Relaxed surfaces of Ta2Nb3C4 (C2/m)

Miller indices refer to the conventional cell with roughly a = 10.5 Å, b = 3.2 Å, c = 7.8 Å, beta = 120.0°. A slab's termination, or an adsorbate's site, needn't be the most stable one. Unless it was free, the lattice is the bulk crystal's, which may come from another functional.

A (101) slab (16 C, 12 Nb and 8 Ta atoms), relaxed in RPBE:
36
Lattice="3.1832 0 0 0 15.8668 0 0 0 21.6792" pbc="T T F"
C 1.592 1.514 7.379
C 1.592 7.982 7.438
C 1.592 11.185 7.41
C 1.592 4.785 7.479
Ta 0 0.132 7.61
Nb 0 3.221 7.616
Nb 0 6.428 7.612
Nb 0 9.516 7.644
Ta 0 12.559 7.629
C 0 0.037 9.679
C 0 3.233 9.7
Nb 1.592 4.808 9.708
C 0 6.415 9.712
C 0 12.671 9.71
Nb 1.592 1.656 9.759
Ta 1.592 7.918 9.751
Ta 1.592 11.149 9.789
Nb 1.592 14.287 9.817
Nb 0 0.059 11.862
Ta 0 3.198 11.89
Ta 0 6.428 11.928
Nb 0 12.69 11.92
C 1.592 1.675 11.969
C 1.592 7.931 11.967
Nb 0 9.538 11.971
C 1.592 11.114 11.979
C 1.592 14.309 12
Nb 1.592 4.83 14.035
Ta 1.592 1.787 14.05
Nb 1.592 7.918 14.068
Nb 1.592 11.125 14.063
Ta 1.592 14.214 14.069
C 0 6.364 14.242
C 0 9.561 14.2
C 0 3.161 14.269
C 0 12.832 14.3

A (101) slab with H added as an adsorbate (32 C, 1 H, 24 Nb and 16 Ta atoms), relaxed in RPBE with the first 36 atoms held:
73
Lattice="6.3664 0 0 0 15.8668 0 0 0 21.6792" pbc="T T F"
C 1.592 1.514 6.129
C 4.775 1.514 6.129
C 1.592 4.785 6.229
C 4.775 4.785 6.229
C 1.592 7.982 6.188
C 4.775 7.982 6.188
C 1.592 11.185 6.16
C 4.775 11.185 6.16
Ta 0 0.132 6.36
Ta 3.183 0.132 6.36
Nb 0 3.221 6.366
Nb 3.183 3.221 6.366
Nb 0 6.428 6.362
Nb 3.183 6.428 6.362
Nb 0 9.516 6.394
Nb 3.183 9.516 6.394
Ta 0 12.559 6.379
Ta 3.183 12.559 6.379
C 0 0.037 8.429
C 3.183 0.037 8.429
C 0 3.233 8.45
C 3.183 3.233 8.45
Nb 1.592 1.656 8.509
Nb 4.775 1.656 8.509
Nb 1.592 4.808 8.458
Nb 4.775 4.808 8.458
C 0 6.415 8.462
C 3.183 6.415 8.462
Ta 1.592 7.918 8.501
Ta 4.775 7.918 8.501
Ta 1.592 11.149 8.539
Ta 4.775 11.149 8.539
C 0 12.671 8.46
C 3.183 12.671 8.46
Nb 1.592 14.287 8.567
Nb 4.775 14.287 8.567
Nb 0.001 0.057 10.619
Nb 3.183 0.057 10.619
Ta 0.009 3.194 10.645
Ta 3.174 3.194 10.645
C 1.592 1.673 10.729
C 4.775 1.681 10.706
Ta 3.185 6.424 10.677
Ta 6.365 6.424 10.677
C 1.592 7.928 10.718
C 4.775 7.928 10.717
Nb 0 9.538 10.722
Nb 3.183 9.538 10.722
C 1.592 11.117 10.734
C 4.775 11.112 10.733
Nb -0.001 12.691 10.671
Nb 3.184 12.691 10.671
C 4.775 14.309 10.74
C 1.592 14.309 10.752
Ta 1.592 1.715 12.828
Ta 4.775 1.792 12.778
Nb 1.592 4.801 12.783
Nb 4.775 4.835 12.788
Nb 1.592 7.91 12.819
Nb 4.775 7.917 12.819
Nb 1.592 11.13 12.819
Nb 4.775 11.118 12.812
Ta 4.775 14.206 12.8
Ta 1.592 14.256 12.836
C 0.01 3.138 13.016
C 3.173 3.138 13.016
C 3.185 6.355 12.991
C 6.365 6.355 12.991
C 0 9.559 12.954
C 3.184 9.559 12.954
C 0.009 12.841 13.051
C 3.175 12.841 13.051
H 1.592 0.049 13.881

A (101) slab with H added as an adsorbate (32 C, 1 H, 24 Nb and 16 Ta atoms), relaxed in RPBE with the first 36 atoms held:
73
Lattice="6.3664 0 0 0 15.8668 0 0 0 21.6792" pbc="T T F"
C 1.592 1.514 6.129
C 4.775 1.514 6.129
C 1.592 4.785 6.229
C 4.775 4.785 6.229
C 1.592 7.982 6.188
C 4.775 7.982 6.188
C 1.592 11.185 6.16
C 4.775 11.185 6.16
Ta 0 0.132 6.36
Ta 3.183 0.132 6.36
Nb 0 3.221 6.366
Nb 3.183 3.221 6.366
Nb 0 6.428 6.362
Nb 3.183 6.428 6.362
Nb 0 9.516 6.394
Nb 3.183 9.516 6.394
Ta 0 12.559 6.379
Ta 3.183 12.559 6.379
C 0 0.037 8.429
C 3.183 0.037 8.429
C 0 3.233 8.45
C 3.183 3.233 8.45
Nb 1.592 1.656 8.509
Nb 4.775 1.656 8.509
Nb 1.592 4.808 8.458
Nb 4.775 4.808 8.458
C 0 6.415 8.462
C 3.183 6.415 8.462
Ta 1.592 7.918 8.501
Ta 4.775 7.918 8.501
Ta 1.592 11.149 8.539
Ta 4.775 11.149 8.539
C 0 12.671 8.46
C 3.183 12.671 8.46
Nb 1.592 14.287 8.567
Nb 4.775 14.287 8.567
Nb 0 0.061 10.614
Nb 3.183 0.059 10.619
Ta 0 3.197 10.638
Ta 3.183 3.198 10.642
C 1.591 1.677 10.718
C 4.776 1.677 10.718
Ta 0 6.428 10.678
Ta 3.183 6.426 10.679
C 1.592 7.929 10.716
C 4.775 7.929 10.716
Nb 0 9.535 10.722
Nb 3.183 9.534 10.723
C 1.592 11.112 10.732
C 4.775 11.112 10.732
Nb 0 12.689 10.667
Nb 3.183 12.687 10.669
C 1.592 14.308 10.746
C 4.775 14.308 10.746
Ta 1.592 1.782 12.798
Ta 4.774 1.782 12.798
Nb 1.593 4.82 12.786
Nb 4.774 4.82 12.786
Nb 1.591 7.915 12.819
Nb 4.775 7.915 12.819
Nb 1.592 11.13 12.816
Nb 4.775 11.13 12.816
Ta 1.595 14.207 12.813
Ta 4.772 14.207 12.813
H 0 0.09 12.943
C 3.183 9.557 12.949
C 0 3.157 13.016
C 3.183 3.156 13.028
C 0 6.36 12.993
C 3.183 6.361 12.991
C 0 9.558 12.951
C 0 12.825 13.056
C 3.183 12.825 13.064
